Relaxed structures from a DFT study of the aqueous cleavage of the Si-N bond of Si(NH2)3-NH2 (a cluster model of silicon nitride) by water (helped by H3PO4); 3 further explicit waters

They can include metastable forms and fragments. Learned potentials proposed many of the starting structures.

The reactants' complex (19 H, 4 N, 8 O, 1 P and 1 Si atoms, singlet), relaxed in B3LYP-D4 in a continuum of water:
33
pbc="F F F"
N 0.566 -0.768 -2.122
Si 1.339 0.841 -1.72
N 1.892 0.49 -0.116
N 0.246 2.117 -1.599
N 2.386 1.101 -3.026
O -3.031 0.959 4.075
O -0.088 -0.07 1.701
P -1.511 -0.355 1.032
O -2.427 -0.803 2.134
O -1.978 1.046 0.419
O -1.347 -1.281 -0.152
O 0.16 -3.509 0.285
O -2.439 2.895 2.258
O 2.192 -2.995 -1.46
H 1.23 -1.572 -2.011
H 0.188 -0.805 -3.075
H 2.478 -0.342 -0.019
H 2.369 1.265 0.35
H -0.083 2.605 -2.428
H -0.449 2.125 -0.852
H 2.951 0.346 -3.41
H 2.847 2.001 -3.147
H -2.796 0.256 3.411
H -2.392 0.852 4.796
H 0.636 0.149 1.031
H -0.222 -0.966 -1.454
H -2.131 1.769 1.102
H -0.375 -4.285 0.062
H -0.436 -2.729 0.139
H -1.631 3.371 2.506
H -2.634 2.293 3.024
H 1.515 -3.259 -0.785
H 2.975 -2.741 -0.948

The products' complex (19 H, 4 N, 8 O, 1 P and 1 Si atoms, singlet), relaxed in B3LYP-D4 in a continuum of water:
33
pbc="F F F"
N 0.675 -0.061 -3.428
Si 0.751 -0.343 -1.741
N -0.616 1.055 -1.449
N 2.079 -1.765 -2.069
N 0.962 -2.112 1.595
O -1.205 3.443 0.995
O -2.762 -0.991 2.934
P -1.92 0.067 2.005
O -2.511 1.451 2.229
O -2.055 -0.399 0.556
O -0.496 -0.079 2.55
O -0.185 -1.489 -0.965
O 1.059 1.835 1.364
O 1.862 0.408 -0.766
H 0.114 0.667 -3.859
H 1.259 -0.533 -4.11
H -1.16 0.855 -0.591
H -1.305 1.095 -2.205
H 2.388 -2.187 -1.189
H 1.713 -2.529 -2.646
H 1.966 -1.91 1.649
H 0.773 -3.006 2.057
H -1.733 2.736 1.465
H 0.369 2.512 1.177
H -3.703 -1.026 2.696
H -0.222 1.996 -1.362
H 2.923 -1.418 -2.534
H -0.936 -1.144 -0.4
H -1.246 4.218 1.574
H 0.399 -1.324 2.05
H 0.553 1.133 1.848
H 1.544 0.997 -0.031
H 0.667 -2.152 0.601

An intermediate (19 H, 4 N, 8 O, 1 P and 1 Si atoms, singlet), relaxed in B3LYP-D4 in a continuum of water:
33
pbc="F F F"
N -0.011 2.876 1.239
Si 0.614 1.485 0.491
N 0.394 -0.154 1.32
N -1.018 1.25 -0.499
N 2.27 1.69 1.554
O -3.293 0.124 1.012
O -2.443 -3.271 -1.554
P -1.228 -2.315 -1.013
O -1.605 -1.864 0.403
O -1.24 -1.156 -2.006
O 0.052 -3.136 -1.036
O 1.581 1.355 -0.83
O 0.869 0.032 -3.055
O 2.172 -2.04 0.173
H 0.499 3.451 1.903
H -0.927 3.263 1.031
H 1.177 -0.796 1.048
H 2.126 1.746 2.568
H -1.051 0.398 -1.101
H -1.18 2.049 -1.121
H 2.93 0.923 1.39
H 2.766 2.547 1.283
H -3.306 0.165 1.98
H -0.461 -0.705 1.051
H -2.555 -4.071 -1.015
H 0.396 -0.088 2.345
H -1.851 1.168 0.109
H 1.272 0.917 -1.669
H -2.732 -0.67 0.795
H 0.108 -0.521 -2.714
H 1.577 -0.598 -3.256
H 2.691 -1.595 -0.513
H 1.406 -2.461 -0.314

An intermediate (19 H, 4 N, 8 O, 1 P and 1 Si atoms, singlet), relaxed in B3LYP-D4 in a continuum of water:
33
pbc="F F F"
N 0.31 2.329 0.891
Si -0.555 0.642 1.386
N -1.484 1.429 2.592
N 1.011 -0.084 1.662
N -1.41 -1.085 1.826
O -0.177 -3.225 0.12
O 1.973 1.693 -1.443
P 1.098 1.157 -2.534
O 1.032 -0.343 -2.702
O 1.582 1.844 -3.906
O -0.387 1.745 -2.391
O 1.961 -1.689 -0.462
O -1.31 -1.557 -1.782
O -1.183 0.579 -0.167
H 0.826 2.764 1.661
H -0.368 3.024 0.564
H -2.151 0.96 3.197
H -1.426 2.422 2.793
H 1.059 -0.852 2.331
H 1.797 0.538 1.844
H -1.3 -1.34 2.813
H -2.418 -1.061 1.645
H -0.034 -4.183 0.105
H 0.697 -2.804 -0.1
H 0.979 2.182 0.11
H -1.031 -1.876 1.278
H 1.179 1.46 -4.703
H 1.666 -1.06 0.249
H 1.685 -1.243 -1.298
H -0.994 -2.29 -1.209
H -0.491 -1.196 -2.197
H -0.8 1.406 -1.543
H -1.337 -0.287 -0.629

An intermediate (19 H, 4 N, 8 O, 1 P and 1 Si atoms, singlet), relaxed in B3LYP-D4 in a continuum of water:
33
pbc="F F F"
N -0.454 -0.57 2.974
Si -0.523 0.027 1.384
N -1.925 1.309 1.821
N 0.374 1.28 0.657
N -1.768 -0.876 0.318
O 0.671 -1.239 0.782
O 0.89 1.104 -2.988
P 0.183 -0.185 -2.653
O -1.266 0.002 -2.193
O 0.133 -1.114 -4.005
O 0.969 -1.105 -1.696
O -2.405 2.147 -0.966
O 3.178 -1.056 1.461
O 3.569 -0.602 -1.18
H -0.915 -0.133 3.766
H 0.174 -1.318 3.253
H -1.584 2.069 2.419
H -2.272 1.743 0.944
H 0.06 2.242 0.576
H 1.223 1.112 0.127
H -2.751 -0.694 0.544
H -1.64 -1.891 0.383
H 1.613 -1.171 1.15
H 0.782 -1.214 -0.266
H -2.733 0.902 2.304
H -1.631 -0.61 -0.702
H -0.281 -0.653 -4.753
H -1.97 1.424 -1.488
H -3.298 2.218 -1.333
H 3.461 -0.869 0.526
H 3.383 -0.248 1.958
H 2.634 -0.792 -1.463
H 4.119 -1.239 -1.661

An intermediate (19 H, 4 N, 8 O, 1 P and 1 Si atoms, singlet), relaxed in B3LYP-D4 in a continuum of water:
33
pbc="F F F"
N -0.881 0.543 -1.385
Si -1.123 -0.959 -0.495
N -2.298 -2.11 -0.952
N -0.164 -1.129 0.966
N 0.274 -1.805 -1.537
O 2.925 -2.589 0.601
O 1.359 1.901 -0.879
P 2.464 1.013 -0.116
O 2.62 -0.294 -0.868
O 1.801 0.704 1.31
O 3.673 1.862 0.099
O -2.482 -0.031 0.535
O -0.009 3.687 0.736
O -1.766 2.004 1.903
H -0.754 0.41 -2.39
H -1.62 1.238 -1.272
H -2.102 -2.89 -1.572
H -3.29 -2.016 -0.756
H 0.464 -1.934 0.994
H -0.688 -1.113 1.841
H 1.171 -1.293 -1.402
H 0.443 -2.779 -1.265
H 3.07 -2.318 1.519
H 2.842 -1.739 0.104
H 0.498 1.369 -1.077
H 0.075 -1.817 -2.542
H 1.028 0.046 1.222
H -3.009 -0.582 1.137
H -2.183 0.793 1.078
H 0.536 3.138 0.126
H -0.43 4.353 0.171
H -1.319 1.714 2.713
H -1.124 2.621 1.456

An intermediate (19 H, 4 N, 8 O, 1 P and 1 Si atoms, singlet), relaxed in B3LYP-D4 in a continuum of water:
33
pbc="F F F"
N 0.747 3.506 0.294
Si 0.382 1.846 0.173
N 0.393 1.698 2.152
N 0.63 1.923 -1.779
N 1.856 0.671 0.238
O -1.133 -4.983 0.07
O 0.124 -2.51 -0.074
P -0.369 -2.015 1.398
O -0.838 -3.224 2.161
O -1.604 -1.069 1.128
O 0.781 -1.212 1.956
O -1.025 1.094 0.057
O 0.092 -0.961 -2.482
O -2.312 0.404 -2.131
H 0.845 4.122 -0.508
H 0.746 4.023 1.169
H 0.359 0.702 2.42
H -0.444 2.142 2.541
H 1.519 2.322 -2.096
H 0.554 0.972 -2.176
H 1.607 -0.146 0.85
H 2.685 1.115 0.651
H -1.113 -4.577 0.97
H -1.352 -0.128 0.693
H -0.27 -3.384 -0.308
H 1.2 2.113 2.631
H -0.113 2.477 -2.216
H 2.156 0.285 -0.663
H -0.509 -5.723 0.112
H 0.162 -1.46 -1.642
H -0.826 -0.605 -2.466
H -3.067 -0.129 -1.842
H -1.864 0.711 -1.283
